Relaxed crystal structures

ErGa2 (P6/mmm), relaxed in r2SCAN:
{"group": "P6/mmm", "cell": {"a": 4.152, "c": 4.056}, "sites": [["Er", "1a", 0, 0, 0], ["Ga", "2d", "1/3", "2/3", 0.5]]}

ErMgGa (P-62m), relaxed in r2SCAN:
{"group": "P-62m", "cell": {"a": 7.176, "c": 4.39}, "sites": [["Er", "3f", 0.5729, 0, 0], ["Mg", "3g", 0.2435, 0, 0.5], ["Ga", "2d", "1/3", "2/3", 0.5], ["Ga", "1a", 0, 0, 0]]}

Ca2ErGa3 (Cmcm), relaxed in r2SCAN:
{"group": "Cmcm", "cell": {"a": 4.216, "b": 33.303, "c": 4.237}, "sites": [["Er", "4c", 0, 0.4558, 0.25], ["Ca", "4c", 0, 0.1161, 0.25], ["Ca", "4c", 0, 0.7862, 0.25], ["Ga", "4c", 0, 0.0233, 0.25], ["Ga", "4c", 0, 0.36, 0.25], ["Ga", "4c", 0, 0.6867, 0.25]]}

Ca3ErGa2 (P21/m), relaxed in r2SCAN:
{"group": "P2_1/m", "cell": {"a": 7.22, "b": 5.028, "c": 9.165, "beta": 88.36}, "sites": [["Er", "2e", 0.1608, 0.25, 0.0743], ["Ca", "2e", 0.6687, 0.25, 0.4239], ["Ca", "2e", 0.018, 0.25, 0.6947], ["Ca", "2e", 0.5215, 0.25, 0.811], ["Ga", "2e", 0.2402, 0.25, 0.3887], ["Ga", "2e", 0.7543, 0.25, 0.0911]]}

Ca3ErGa2 (Pmc21), no spin, relaxed in r2SCAN:
{"group": "Pmc2_1", "cell": {"a": 5.052, "b": 9.14, "c": 7.159}, "sites": [["Er", "2a", 0, 0.8238, 0.163], ["Ca", "2b", 0.5, 0.673, 0.8322], ["Ca", "2a", 0, 0.4382, 0.0187], ["Ca", "2b", 0.5, 0.0528, 0.9824], ["Ga", "2a", 0, 0.1392, 0.2505], ["Ga", "2b", 0.5, 0.3398, 0.7559]]}

Ca3ErGa2 (Pmc21), relaxed in r2SCAN:
{"group": "Pmc2_1", "cell": {"a": 5.051, "b": 9.134, "c": 7.178}, "sites": [["Er", "2a", 0, 0.8242, 0.163], ["Ca", "2b", 0.5, 0.6725, 0.8332], ["Ca", "2a", 0, 0.4375, 0.0194], ["Ca", "2b", 0.5, 0.0534, 0.9834], ["Ga", "2a", 0, 0.1393, 0.2523], ["Ga", "2b", 0.5, 0.3393, 0.7553]]}

Sr2ErGa2 (P4/mbm), relaxed in r2SCAN:
{"group": "P4/mbm", "cell": {"a": 7.822, "c": 4.983}, "sites": [["Er", "2a", 0, 0, 0], ["Sr", "4h", 0.1752, 0.6752, 0.5], ["Ga", "4g", 0.3845, 0.8845, 0]]}

Eu3ErGa2 (Pmc21), relaxed in r2SCAN:
{"group": "Pmc2_1", "cell": {"a": 5.034, "b": 9.276, "c": 7.409}, "sites": [["Er", "2a", 0, 0.8255, 0.16], ["Eu", "2b", 0.5, 0.6649, 0.8325], ["Eu", "2a", 0, 0.435, 0.0172], ["Eu", "2b", 0.5, 0.0546, 0.9862], ["Ga", "2a", 0, 0.1375, 0.2595], ["Ga", "2b", 0.5, 0.3347, 0.7509]]}

Ca3ErGa2 (Pmn21), relaxed in r2SCAN:
{"group": "Pmn2_1", "cell": {"a": 5.054, "b": 7.162, "c": 9.117}, "sites": [["Er", "2a", 0, 0.9114, 0.075], ["Ca", "2a", 0, 0.4185, 0.4221], ["Ca", "2a", 0, 0.7678, 0.6922], ["Ca", "2a", 0, 0.2686, 0.8068], ["Ga", "2a", 0, 0.992, 0.3993], ["Ga", "2a", 0, 0.5052, 0.0985]]}

CaErGa (Pnma), relaxed in r2SCAN:
{"group": "Pnma", "cell": {"a": 7.541, "b": 4.94, "c": 8.653}, "sites": [["Er", "4c", 0.162, 0.25, 0.081], ["Ca", "4c", 0.0165, 0.25, 0.6885], ["Ga", "4c", 0.2728, 0.25, 0.4057]]}

SrErGa (Pnma), relaxed in r2SCAN:
{"group": "Pnma", "cell": {"a": 8.283, "b": 5.008, "c": 8.628}, "sites": [["Er", "4c", 0.1448, 0.25, 0.0814], ["Sr", "4c", 0.0215, 0.25, 0.6753], ["Ga", "4c", 0.2905, 0.25, 0.3991]]}
